Relaxed point defects in MgGeO3 (Cmcm)

Each is one defect in a periodic cell, named by the atoms that it adds and removes. Nearby atoms may have rearranged, and its site needn't be the most stable one. Unless it was free, the lattice is the bulk crystal's, which may come from another functional.

Fe in place of one Ge atom (FeGe23Mg24O72, atomic moments summing to 2 μB), loosely relaxed in r2SCAN:
120
Lattice="8.4284 0 -6.9308 8.4284 0 6.9308 0 -9.3411 -6.9308" pbc="T T T"
O 7.016 -8.106 -10.828
O 9.839 -8.107 -10.827
Ge 8.427 -9.32 -10.4
O 8.428 -5.898 -9.958
O 5.62 -8.555 -8.666
O 11.234 -8.555 -8.666
O 8.427 -8.547 -8.665
Mg 4.211 -7.097 -8.663
Mg 7.022 -7.09 -8.664
Mg 9.832 -7.089 -8.662
Mg 12.643 -7.097 -8.669
Mg 8.428 -2.391 -8.562
O 5.619 -5.901 -7.352
O 11.237 -5.901 -7.352
O 8.428 -5.898 -7.343
Ge 4.214 -4.672 -6.932
Ge 7.023 -4.67 -6.931
Ge 9.833 -4.669 -6.931
O 1.406 -8.121 -6.512
O 4.212 -8.111 -6.511
O 7.022 -8.115 -6.505
O 9.833 -8.115 -6.505
O 12.643 -8.111 -6.51
O 15.449 -8.119 -6.514
O 5.62 -3.438 -6.511
O 8.428 -3.43 -6.505
O 11.236 -3.438 -6.511
Mg 2.812 -6.911 -5.182
Mg 5.618 -6.915 -5.201
Mg 8.428 -6.919 -5.185
Mg 11.24 -6.915 -5.205
Mg 14.045 -6.911 -5.181
O 1.399 -5.465 -5.203
O 4.215 -5.454 -5.2
O 7.023 -5.456 -5.197
O 9.834 -5.456 -5.198
O 12.642 -5.454 -5.2
O 15.458 -5.465 -5.202
Mg 7.026 -2.237 -5.201
Mg 9.829 -2.236 -5.202
O 5.616 -0.79 -5.196
O 8.427 -0.762 -5.216
O 11.239 -0.79 -5.196
O 4.217 -8.11 -3.889
O 7.034 -8.119 -3.876
O 9.821 -8.117 -3.875
O 12.638 -8.111 -3.889
O 2.807 -3.444 -3.889
O 5.617 -3.441 -3.885
O 8.428 -3.439 -3.886
O 11.24 -3.44 -3.885
O 14.05 -3.444 -3.889
Ge 1.395 -4.672 -3.466
Ge 4.211 -4.672 -3.466
Ge 7.022 -4.673 -3.465
Ge 9.834 -4.671 -3.466
Ge 12.645 -4.672 -3.466
Ge 15.462 -4.672 -3.466
Ge 5.617 0 -3.469
Ge 11.238 0 -3.469
O 7.034 -1.226 -3.058
O 9.821 -1.225 -3.058
O 2.806 -5.9 -3.043
O 5.616 -5.903 -3.048
O 8.429 -5.904 -3.046
O 11.239 -5.903 -3.048
O 14.049 -5.9 -3.043
O 4.216 -1.233 -3.044
O 12.638 -1.233 -3.043
Mg 2.812 -2.432 -1.753
Mg 14.044 -2.433 -1.751
O 5.616 -8.554 -1.737
O 8.427 -8.581 -1.717
O 11.238 -8.554 -1.737
Mg 7.025 -7.107 -1.717
Mg 9.829 -7.106 -1.737
O 1.398 -3.878 -1.729
O 4.214 -3.89 -1.732
O 7.023 -3.888 -1.734
O 9.833 -3.888 -1.735
O 12.641 -3.89 -1.733
O 15.457 -3.879 -1.729
Mg 5.617 -2.429 -1.729
Mg 8.428 -2.424 -1.746
Mg 11.239 -2.429 -1.729
O 5.621 -5.906 -0.421
O 8.427 -5.913 -0.427
O 11.236 -5.906 -0.421
O 1.405 -1.223 -0.42
O 4.212 -1.233 -0.423
O 7.021 -1.23 -0.428
O 9.833 -1.229 -0.428
O 12.643 -1.234 -0.422
O 15.449 -1.223 -0.42
Ge 4.214 -4.672 -0.001
Ge 7.022 -4.674 0
Ge 9.834 -4.675 -0.002
Fe 0 -0.001 -0.001
Ge 2.798 -0.001 -0.001
Ge 5.613 -0.001 -0.001
Ge 8.427 -0.002 -0.001
Ge 11.243 -0.001 -0.001
Ge 14.056 -0.002 -0.001
O 5.618 -3.442 0.42
O 8.428 -3.446 0.411
O 11.237 -3.442 0.42
Mg 8.428 -6.953 1.633
Mg 7.022 -2.254 1.734
Mg 9.832 -2.255 1.731
Mg 4.211 -2.247 1.732
Mg 12.644 -2.246 1.732
O 5.62 -0.788 1.733
O 8.428 -0.796 1.732
O 11.234 -0.788 1.733
O 8.428 -3.446 3.026
Ge 5.616 -0.002 3.467
Ge 8.427 -0.024 3.468
Ge 11.238 -0.002 3.467
O 7.015 -1.237 3.894
O 9.839 -1.237 3.894

Fe in place of one Ge atom (FeGe23Mg24O72, charge +2, atomic moments summing to 3.8 μB), loosely relaxed in r2SCAN:
120
Lattice="8.4284 0 -6.9308 8.4284 0 6.9308 0 -9.3411 -6.9308" pbc="T T T"
O 7.014 -8.105 -10.839
O 9.841 -8.106 -10.842
Ge 8.428 -9.311 -10.388
O 8.427 -5.894 -9.953
O 5.618 -8.555 -8.663
O 11.236 -8.555 -8.663
O 8.428 -8.54 -8.664
Mg 12.645 -7.095 -8.659
Mg 4.208 -7.096 -8.643
Mg 7.017 -7.086 -8.641
Mg 9.838 -7.085 -8.63
Mg 8.427 -2.415 -8.621
O 5.619 -5.896 -7.354
O 8.426 -5.887 -7.356
O 11.235 -5.895 -7.354
Ge 4.214 -4.672 -6.931
Ge 7.022 -4.658 -6.927
Ge 9.833 -4.658 -6.927
O 1.354 -8.15 -6.506
O 4.204 -8.109 -6.503
O 7.023 -8.113 -6.502
O 9.832 -8.112 -6.502
O 12.652 -8.109 -6.502
O 15.502 -8.148 -6.507
O 5.623 -3.43 -6.51
O 8.428 -3.424 -6.503
O 11.233 -3.43 -6.508
Mg 5.625 -6.915 -5.228
Mg 8.428 -6.921 -5.186
Mg 11.232 -6.916 -5.228
O 1.404 -5.47 -5.199
O 4.225 -5.453 -5.198
O 7.026 -5.457 -5.198
O 9.83 -5.457 -5.198
O 12.631 -5.453 -5.198
O 15.451 -5.472 -5.199
Mg 9.828 -2.253 -5.151
O 5.633 -0.789 -5.212
O 8.426 -0.774 -5.203
O 11.224 -0.789 -5.212
Mg 2.832 -6.9 -5.108
Mg 14.022 -6.9 -5.103
Mg 7.026 -2.256 -5.143
O 4.221 -8.113 -3.881
O 7.034 -8.122 -3.872
O 9.821 -8.122 -3.872
O 12.635 -8.113 -3.883
O 2.811 -3.442 -3.888
O 5.622 -3.443 -3.893
O 8.428 -3.438 -3.886
O 11.233 -3.443 -3.894
O 14.044 -3.443 -3.888
Ge 1.404 -4.673 -3.465
Ge 4.217 -4.671 -3.467
Ge 7.026 -4.672 -3.465
Ge 9.83 -4.672 -3.467
Ge 12.638 -4.673 -3.465
Ge 15.452 -4.671 -3.466
Ge 5.616 -0.001 -3.464
Ge 11.238 0 -3.464
O 7.035 -1.222 -3.06
O 9.821 -1.222 -3.06
O 12.634 -1.23 -3.051
O 2.812 -5.901 -3.044
O 5.622 -5.901 -3.038
O 8.428 -5.906 -3.046
O 11.233 -5.901 -3.039
O 14.045 -5.901 -3.044
O 4.22 -1.231 -3.05
Mg 7.027 -7.091 -1.779
Mg 9.829 -7.088 -1.79
Mg 2.833 -2.444 -1.83
Mg 14.023 -2.444 -1.824
O 5.631 -8.555 -1.721
O 8.429 -8.57 -1.73
O 11.223 -8.555 -1.721
O 1.404 -3.872 -1.733
O 4.224 -3.891 -1.734
O 7.025 -3.887 -1.734
O 9.83 -3.886 -1.734
O 12.631 -3.89 -1.734
O 15.451 -3.873 -1.733
Mg 5.623 -2.428 -1.705
Mg 8.427 -2.423 -1.746
Mg 11.231 -2.428 -1.704
O 5.622 -5.914 -0.424
O 8.427 -5.919 -0.429
O 11.233 -5.913 -0.422
O 1.353 -1.196 -0.426
O 4.203 -1.235 -0.43
O 7.022 -1.232 -0.431
O 9.832 -1.23 -0.431
O 12.651 -1.235 -0.429
O 15.502 -1.193 -0.427
Ge 4.213 -4.672 -0.001
Ge 7.023 -4.685 -0.005
Ge 9.833 -4.686 -0.005
Fe -0.001 -0.002 -0.001
Ge 2.821 -0.002 -0.001
Ge 5.616 -0.002 -0.001
Ge 8.427 -0.002 -0.001
Ge 11.239 -0.001 -0.001
Ge 14.034 -0.001 -0.001
O 8.429 -3.456 0.424
O 5.62 -3.449 0.422
O 11.236 -3.448 0.421
Mg 8.429 -6.929 1.687
Mg 7.017 -2.259 1.701
Mg 9.838 -2.258 1.708
Mg 4.21 -2.248 1.725
Mg 12.647 -2.248 1.712
O 5.619 -0.789 1.731
O 8.427 -0.804 1.731
O 11.237 -0.789 1.73
O 8.429 -3.449 3.021
Ge 5.617 -0.002 3.462
Ge 8.427 -0.032 3.455
Ge 11.239 -0.002 3.462
O 7.014 -1.238 3.908
O 9.841 -1.238 3.907

Fe in place of one Ge atom (FeGe23Mg24O72, charge +4, atomic moments summing to 3.8 μB), loosely relaxed in r2SCAN:
120
Lattice="8.4284 0 -6.9308 8.4284 0 6.9308 0 -9.3411 -6.9308" pbc="T T T"
O 7.013 -8.112 -10.854
O 9.844 -8.104 -10.842
Ge 8.435 -9.311 -10.39
O 8.427 -5.89 -9.946
O 5.621 -8.551 -8.668
O 11.237 -8.551 -8.663
O 8.425 -8.536 -8.666
Mg 4.208 -7.092 -8.652
Mg 12.646 -7.093 -8.657
Mg 7.016 -7.081 -8.615
Mg 9.838 -7.086 -8.629
Mg 8.421 -2.409 -8.622
O 5.621 -5.894 -7.358
O 8.426 -5.883 -7.362
O 11.233 -5.892 -7.361
Ge 11.238 -9.34 -6.931
Ge 4.214 -4.672 -6.932
Ge 7.019 -4.653 -6.926
Ge 9.832 -4.652 -6.926
O 1.351 -8.154 -6.497
O 15.507 -8.151 -6.493
O 4.207 -8.112 -6.498
O 7.023 -8.115 -6.5
O 9.832 -8.113 -6.498
O 12.653 -8.113 -6.492
O 5.62 -3.432 -6.504
O 8.427 -3.426 -6.496
O 11.236 -3.432 -6.502
Mg 5.625 -6.92 -5.231
Mg 8.427 -6.928 -5.188
Mg 11.232 -6.921 -5.224
O 1.406 -5.475 -5.196
O 4.224 -5.457 -5.196
O 7.027 -5.461 -5.197
O 9.829 -5.463 -5.199
O 12.63 -5.457 -5.198
O 15.453 -5.478 -5.198
O 5.631 -0.793 -5.214
O 8.428 -0.781 -5.204
O 11.226 -0.793 -5.215
Mg 2.832 -6.906 -5.111
Mg 14.021 -6.903 -5.104
Mg 7.027 -2.255 -5.145
Mg 9.83 -2.256 -5.127
O 4.223 -8.114 -3.887
O 7.031 -8.121 -3.876
O 9.818 -8.128 -3.875
O 12.636 -8.112 -3.887
O 2.813 -3.442 -3.894
O 5.624 -3.445 -3.897
O 8.427 -3.438 -3.894
O 11.231 -3.447 -3.901
O 14.042 -3.445 -3.898
Ge 11.244 -9.34 -3.465
Ge 1.408 -4.67 -3.466
Ge 4.217 -4.671 -3.468
Ge 7.029 -4.67 -3.466
Ge 9.828 -4.673 -3.466
Ge 12.638 -4.672 -3.464
Ge 15.448 -4.673 -3.467
Ge 5.611 -0.005 -3.467
Ge 11.238 0.001 -3.466
O 7.037 -1.216 -3.056
O 9.824 -1.223 -3.056
O 2.813 -5.898 -3.034
O 5.625 -5.896 -3.032
O 8.429 -5.906 -3.039
O 11.231 -5.899 -3.035
O 14.042 -5.902 -3.039
O 4.219 -1.232 -3.045
O 12.632 -1.23 -3.044
Mg 7.025 -7.088 -1.803
Mg 9.828 -7.089 -1.788
Mg 2.835 -2.442 -1.83
Mg 14.024 -2.439 -1.822
O 8.427 -8.563 -1.729
O 11.224 -8.551 -1.719
O 5.63 -8.55 -1.717
O 1.402 -3.866 -1.734
O 4.225 -3.888 -1.734
O 7.027 -3.881 -1.733
O 9.829 -3.884 -1.735
O 12.632 -3.887 -1.736
O 15.45 -3.87 -1.736
Mg 5.623 -2.424 -1.707
Mg 8.429 -2.416 -1.745
Mg 11.23 -2.425 -1.7
O 5.62 -5.911 -0.429
O 8.428 -5.918 -0.436
O 11.236 -5.911 -0.428
O 1.348 -1.193 -0.44
O 4.202 -1.23 -0.44
O 7.023 -1.23 -0.435
O 9.833 -1.229 -0.432
O 12.648 -1.232 -0.435
O 15.504 -1.19 -0.435
Ge 4.214 -4.671 -0.001
Ge 7.023 -4.69 -0.006
Ge 9.836 -4.69 -0.006
Fe 0 -0.001 -0.001
Ge 2.817 0.001 0
Ge 5.617 -0.004 -0.001
Ge 8.428 -0.002 -0.001
Ge 14.038 -0.003 -0.002
O 5.623 -3.452 0.428
O 8.429 -3.46 0.43
O 11.235 -3.451 0.425
Mg 8.434 -6.935 1.691
Mg 4.21 -2.25 1.723
Mg 7.016 -2.258 1.699
Mg 9.839 -2.263 1.681
Mg 12.647 -2.251 1.722
O 5.618 -0.791 1.73
O 8.43 -0.807 1.734
O 11.234 -0.792 1.735
O 8.428 -3.454 3.013
Ge 5.617 -0.004 3.464
Ge 8.419 -0.033 3.457
O 7.011 -1.24 3.91
O 9.842 -1.232 3.922

Fe in place of one Ge atom (FeGe23Mg24O72, charge -1, atomic moments summing to 4.8 μB), loosely relaxed in r2SCAN:
120
Lattice="8.4284 0 -6.9308 8.4284 0 6.9308 0 -9.3411 -6.9308" pbc="T T T"
O 7.025 -8.122 -10.804
O 9.829 -8.122 -10.804
O 8.428 -5.9 -9.964
O 5.619 -8.557 -8.667
O 8.427 -8.568 -8.665
O 11.236 -8.557 -8.667
Mg 4.217 -7.1 -8.66
Mg 7.025 -7.109 -8.686
Mg 9.83 -7.109 -8.686
Mg 12.638 -7.099 -8.662
Mg 8.427 -2.385 -8.578
O 5.619 -5.904 -7.358
O 8.428 -5.902 -7.352
O 11.237 -5.904 -7.358
Ge 4.214 -4.672 -6.932
Ge 7.021 -4.677 -6.936
Ge 9.834 -4.676 -6.936
O 1.496 -8.055 -6.493
O 4.236 -8.109 -6.514
O 7.028 -8.11 -6.524
O 9.828 -8.11 -6.524
O 12.619 -8.109 -6.514
O 15.359 -8.055 -6.493
O 5.61 -3.459 -6.499
O 11.245 -3.459 -6.499
O 8.428 -3.438 -6.513
Mg 2.803 -6.934 -5.212
Mg 5.618 -6.923 -5.198
Mg 8.428 -6.918 -5.198
Mg 11.238 -6.923 -5.2
Mg 14.053 -6.934 -5.211
O 1.399 -5.463 -5.199
O 4.207 -5.465 -5.199
O 7.022 -5.459 -5.202
O 9.834 -5.458 -5.202
O 12.649 -5.465 -5.199
O 15.457 -5.463 -5.199
Mg 7.021 -2.239 -5.236
Mg 9.835 -2.238 -5.237
O 5.611 -0.792 -5.191
O 11.245 -0.792 -5.191
O 8.428 -0.827 -5.133
O 4.207 -8.109 -3.889
O 7.003 -8.101 -3.922
O 9.852 -8.102 -3.922
O 12.649 -8.109 -3.889
O 2.804 -3.443 -3.889
O 5.613 -3.445 -3.886
O 8.428 -3.446 -3.885
O 11.243 -3.445 -3.886
O 14.052 -3.443 -3.889
Ge 5.618 -9.337 -3.468
Ge 8.427 -9.319 -3.469
Ge 11.238 -9.337 -3.468
Ge 1.397 -4.672 -3.466
Ge 4.209 -4.672 -3.466
Ge 7.022 -4.672 -3.466
Ge 9.833 -4.672 -3.466
Ge 12.646 -4.672 -3.466
Ge 15.458 -4.672 -3.466
Ge 5.617 -0.007 -3.464
Ge 8.428 -0.025 -3.464
Ge 11.237 -0.007 -3.465
O 2.803 -5.9 -3.043
O 5.612 -5.899 -3.046
O 8.428 -5.897 -3.047
O 11.243 -5.898 -3.046
O 14.052 -5.9 -3.043
O 4.206 -1.235 -3.043
O 7.003 -1.242 -3.01
O 9.852 -1.242 -3.01
O 12.648 -1.234 -3.044
O 8.427 -8.516 -1.8
O 5.61 -8.551 -1.741
O 11.244 -8.551 -1.741
Mg 7.021 -7.105 -1.692
Mg 9.834 -7.105 -1.698
O 1.398 -3.881 -1.733
O 4.207 -3.879 -1.733
O 7.022 -3.885 -1.73
O 9.833 -3.885 -1.73
O 12.648 -3.878 -1.733
O 15.456 -3.881 -1.733
Mg 2.802 -2.41 -1.721
Mg 5.617 -2.42 -1.733
Mg 8.427 -2.426 -1.734
Mg 11.238 -2.42 -1.734
Mg 14.053 -2.409 -1.721
O 5.611 -5.885 -0.433
O 8.428 -5.906 -0.419
O 11.245 -5.885 -0.433
O 1.496 -1.289 -0.439
O 15.359 -1.289 -0.439
O 4.236 -1.235 -0.418
O 7.027 -1.234 -0.409
O 9.828 -1.234 -0.409
O 12.618 -1.235 -0.419
Ge 4.213 -4.672 -0.001
Ge 7.022 -4.667 0.004
Ge 9.834 -4.667 0.004
Fe -0.001 -0.001 -0.001
Ge 2.807 -0.001 -0.001
Ge 5.617 -0.001 -0.001
Ge 8.427 -0.002 -0.001
Ge 11.238 -0.001 -0.001
Ge 14.048 -0.002 -0.001
O 5.618 -3.44 0.426
O 8.428 -3.441 0.42
O 11.237 -3.44 0.426
Mg 8.428 -6.959 1.646
Mg 4.218 -2.244 1.728
Mg 12.638 -2.244 1.728
O 5.62 -0.786 1.735
O 8.428 -0.776 1.733
O 11.236 -0.786 1.735
Mg 7.025 -2.235 1.755
Mg 9.83 -2.235 1.754
O 8.428 -3.444 3.032
O 7.025 -1.222 3.872
O 9.83 -1.222 3.872

Fe in place of one Ge atom (FeGe23Mg24O72, charge +1, atomic moments summing to 2.9 μB), loosely relaxed in r2SCAN:
120
Lattice="8.4284 0 -6.9308 8.4284 0 6.9308 0 -9.3411 -6.9308" pbc="T T T"
O 7.012 -8.106 -10.839
O 9.843 -8.108 -10.839
Ge 5.617 -9.34 -10.395
Ge 8.426 -9.312 -10.388
Ge 11.24 -9.339 -10.396
O 8.428 -5.901 -9.966
O 5.618 -8.553 -8.663
O 11.236 -8.553 -8.663
O 8.427 -8.54 -8.664
Mg 12.647 -7.091 -8.66
Mg 4.208 -7.092 -8.649
Mg 7.02 -7.079 -8.644
Mg 9.834 -7.08 -8.636
Mg 8.427 -2.426 -8.632
O 5.619 -5.9 -7.348
O 8.428 -5.892 -7.344
O 11.236 -5.899 -7.348
Ge 4.214 -4.672 -6.932
Ge 7.023 -4.66 -6.928
Ge 9.832 -4.659 -6.928
O 1.352 -8.149 -6.505
O 4.203 -8.109 -6.503
O 7.022 -8.115 -6.503
O 9.833 -8.114 -6.503
O 12.652 -8.11 -6.503
O 15.503 -8.147 -6.508
O 5.622 -3.428 -6.517
O 8.427 -3.42 -6.508
O 11.233 -3.427 -6.517
Mg 5.625 -6.907 -5.214
Mg 8.428 -6.911 -5.2
Mg 11.233 -6.907 -5.216
O 1.406 -5.462 -5.201
O 15.45 -5.462 -5.2
O 4.224 -5.446 -5.198
O 7.026 -5.449 -5.197
O 9.83 -5.449 -5.197
O 12.632 -5.446 -5.199
Mg 9.83 -2.259 -5.15
O 5.633 -0.789 -5.213
O 8.427 -0.776 -5.202
O 11.224 -0.789 -5.213
Mg 2.83 -6.891 -5.125
Mg 14.025 -6.891 -5.124
Mg 7.025 -2.26 -5.14
O 4.221 -8.112 -3.882
O 7.034 -8.124 -3.871
O 9.821 -8.121 -3.871
O 12.634 -8.114 -3.882
O 2.811 -3.441 -3.885
O 5.621 -3.438 -3.883
O 8.427 -3.436 -3.882
O 11.235 -3.438 -3.883
O 14.045 -3.442 -3.886
Ge 1.397 -4.672 -3.466
Ge 4.217 -4.671 -3.467
Ge 7.022 -4.673 -3.465
Ge 9.834 -4.671 -3.467
Ge 12.638 -4.673 -3.466
Ge 15.459 -4.671 -3.466
O 8.428 -5.908 -3.05
O 4.221 -1.23 -3.051
O 7.034 -1.223 -3.061
O 9.821 -1.22 -3.062
O 12.634 -1.232 -3.051
O 2.811 -5.902 -3.047
O 5.62 -5.906 -3.049
O 11.234 -5.905 -3.049
O 14.045 -5.902 -3.047
Mg 7.025 -7.085 -1.779
Mg 9.831 -7.084 -1.794
Mg 2.83 -2.452 -1.808
Mg 14.026 -2.453 -1.808
O 5.631 -8.555 -1.719
O 8.428 -8.567 -1.73
O 11.223 -8.555 -1.72
O 1.405 -3.881 -1.732
O 4.223 -3.898 -1.734
O 7.025 -3.895 -1.735
O 9.83 -3.895 -1.735
O 12.632 -3.898 -1.734
O 15.449 -3.882 -1.732
Mg 5.623 -2.437 -1.716
Mg 8.428 -2.433 -1.731
Mg 11.231 -2.437 -1.718
O 5.622 -5.917 -0.415
O 8.428 -5.924 -0.424
O 11.234 -5.916 -0.416
O 1.352 -1.196 -0.425
O 4.202 -1.233 -0.43
O 7.021 -1.23 -0.429
O 9.833 -1.229 -0.43
O 12.652 -1.235 -0.429
O 15.503 -1.194 -0.427
Ge 4.213 -4.672 -0.001
Ge 7.023 -4.684 -0.004
Ge 9.833 -4.684 -0.005
Fe -0.001 -0.001 -0.001
Ge 2.819 -0.001 -0.001
Ge 5.616 -0.001 -0.001
Ge 8.427 -0.002 -0.001
Ge 11.239 -0.002 -0.001
Ge 14.035 -0.002 -0.001
O 8.428 -3.452 0.412
O 5.619 -3.445 0.415
O 11.236 -3.444 0.416
Mg 8.429 -6.917 1.7
Mg 4.208 -2.253 1.725
Mg 7.021 -2.264 1.706
Mg 9.835 -2.264 1.711
Mg 12.648 -2.252 1.717
O 5.619 -0.791 1.73
O 8.428 -0.803 1.731
O 11.237 -0.791 1.73
O 8.428 -3.443 3.033
Ge 5.615 -0.004 3.463
Ge 8.429 -0.032 3.456
Ge 11.238 -0.004 3.463
O 7.012 -1.236 3.906
O 9.843 -1.238 3.907

Fe in place of one Ge atom (FeGe23Mg24O72, charge +3, atomic moments summing to 2.9 μB), relaxed in r2SCAN:
120
Lattice="8.4284 0 -6.9308 8.4284 0 6.9308 0 -9.3411 -6.9308" pbc="T T T"
Fe 8.428 -9.336 -13.855
O 7.013 -8.103 -10.841
O 9.843 -8.102 -10.839
Ge 5.615 -9.338 -10.389
Ge 8.43 -9.304 -10.382
Ge 11.238 -9.337 -10.388
O 8.427 -5.884 -9.945
O 5.62 -8.546 -8.657
O 8.428 -8.53 -8.658
O 11.236 -8.546 -8.657
Mg 12.645 -7.088 -8.652
Mg 4.209 -7.089 -8.642
Mg 7.018 -7.076 -8.62
Mg 9.839 -7.076 -8.622
Mg 8.426 -2.407 -8.599
O 8.426 -5.88 -7.352
O 5.621 -5.89 -7.348
O 11.234 -5.888 -7.349
Ge 2.821 -9.34 -6.926
Ge 5.616 -9.339 -6.926
Ge 8.428 -9.337 -6.925
Ge 11.241 -9.335 -6.925
Ge 14.036 -9.336 -6.926
Ge 4.214 -4.667 -6.925
Ge 7.023 -4.65 -6.92
Ge 9.833 -4.652 -6.92
Ge 12.643 -4.667 -6.925
O 1.353 -8.149 -6.493
O 4.205 -8.106 -6.491
O 7.023 -8.11 -6.494
O 9.834 -8.109 -6.491
O 12.653 -8.106 -6.491
O 15.505 -8.146 -6.492
O 5.622 -3.427 -6.5
O 8.429 -3.419 -6.495
O 11.235 -3.426 -6.497
Mg 5.626 -6.91 -5.231
Mg 8.428 -6.918 -5.169
Mg 11.234 -6.911 -5.224
O 1.405 -5.467 -5.192
O 7.027 -5.453 -5.191
O 9.83 -5.454 -5.192
O 15.452 -5.47 -5.193
O 4.226 -5.45 -5.191
O 12.631 -5.449 -5.191
O 5.633 -0.787 -5.207
O 8.427 -0.773 -5.197
O 11.225 -0.788 -5.207
Mg 2.832 -6.895 -5.1
Mg 14.022 -6.895 -5.092
Mg 7.028 -2.252 -5.134
Mg 9.828 -2.249 -5.132
O 4.221 -8.109 -3.88
O 7.036 -8.117 -3.867
O 9.821 -8.12 -3.869
O 12.636 -8.108 -3.879
O 2.812 -3.436 -3.884
O 5.623 -3.44 -3.891
O 8.428 -3.432 -3.882
O 11.233 -3.44 -3.894
O 14.043 -3.436 -3.885
Ge 5.618 -9.337 -3.462
Ge 11.242 -9.336 -3.462
Ge 1.409 -4.668 -3.46
Ge 4.215 -4.667 -3.461
Ge 7.027 -4.666 -3.459
Ge 9.829 -4.667 -3.461
Ge 12.641 -4.667 -3.459
Ge 15.447 -4.666 -3.461
O 7.036 -1.214 -3.051
O 9.821 -1.216 -3.052
O 2.814 -5.897 -3.035
O 5.624 -5.893 -3.027
O 8.428 -5.901 -3.038
O 11.233 -5.893 -3.029
O 14.044 -5.897 -3.035
O 4.222 -1.225 -3.041
O 12.635 -1.224 -3.041
Mg 7.027 -7.083 -1.788
Mg 9.829 -7.081 -1.785
Mg 2.835 -2.438 -1.837
Mg 8.429 -2.414 -1.75
Mg 14.025 -2.438 -1.828
O 8.43 -8.559 -1.722
O 5.631 -8.545 -1.713
O 11.223 -8.546 -1.713
O 1.404 -3.863 -1.728
O 4.225 -3.884 -1.728
O 7.027 -3.878 -1.727
O 9.829 -3.88 -1.728
O 12.631 -3.883 -1.729
O 15.452 -3.865 -1.729
Mg 5.623 -2.422 -1.694
Mg 11.231 -2.422 -1.686
O 5.621 -5.908 -0.422
O 8.428 -5.913 -0.426
O 11.235 -5.907 -0.419
O 1.351 -1.187 -0.427
O 4.204 -1.228 -0.43
O 7.023 -1.224 -0.428
O 9.833 -1.223 -0.426
O 12.651 -1.227 -0.428
O 15.504 -1.184 -0.426
Ge 7.023 -4.683 0.001
Ge 9.835 -4.684 0.001
O 8.43 -3.453 0.434
O 5.623 -3.444 0.429
O 11.236 -3.442 0.428
Mg 8.431 -6.925 1.691
Mg 7.016 -2.256 1.702
Mg 9.84 -2.255 1.701
Mg 4.212 -2.245 1.732
Mg 12.647 -2.245 1.721
O 5.619 -0.786 1.737
O 8.428 -0.803 1.739
O 11.237 -0.786 1.738
O 8.429 -3.449 3.019
Ge 8.427 -0.03 3.464
O 7.014 -1.231 3.92
O 9.844 -1.23 3.921
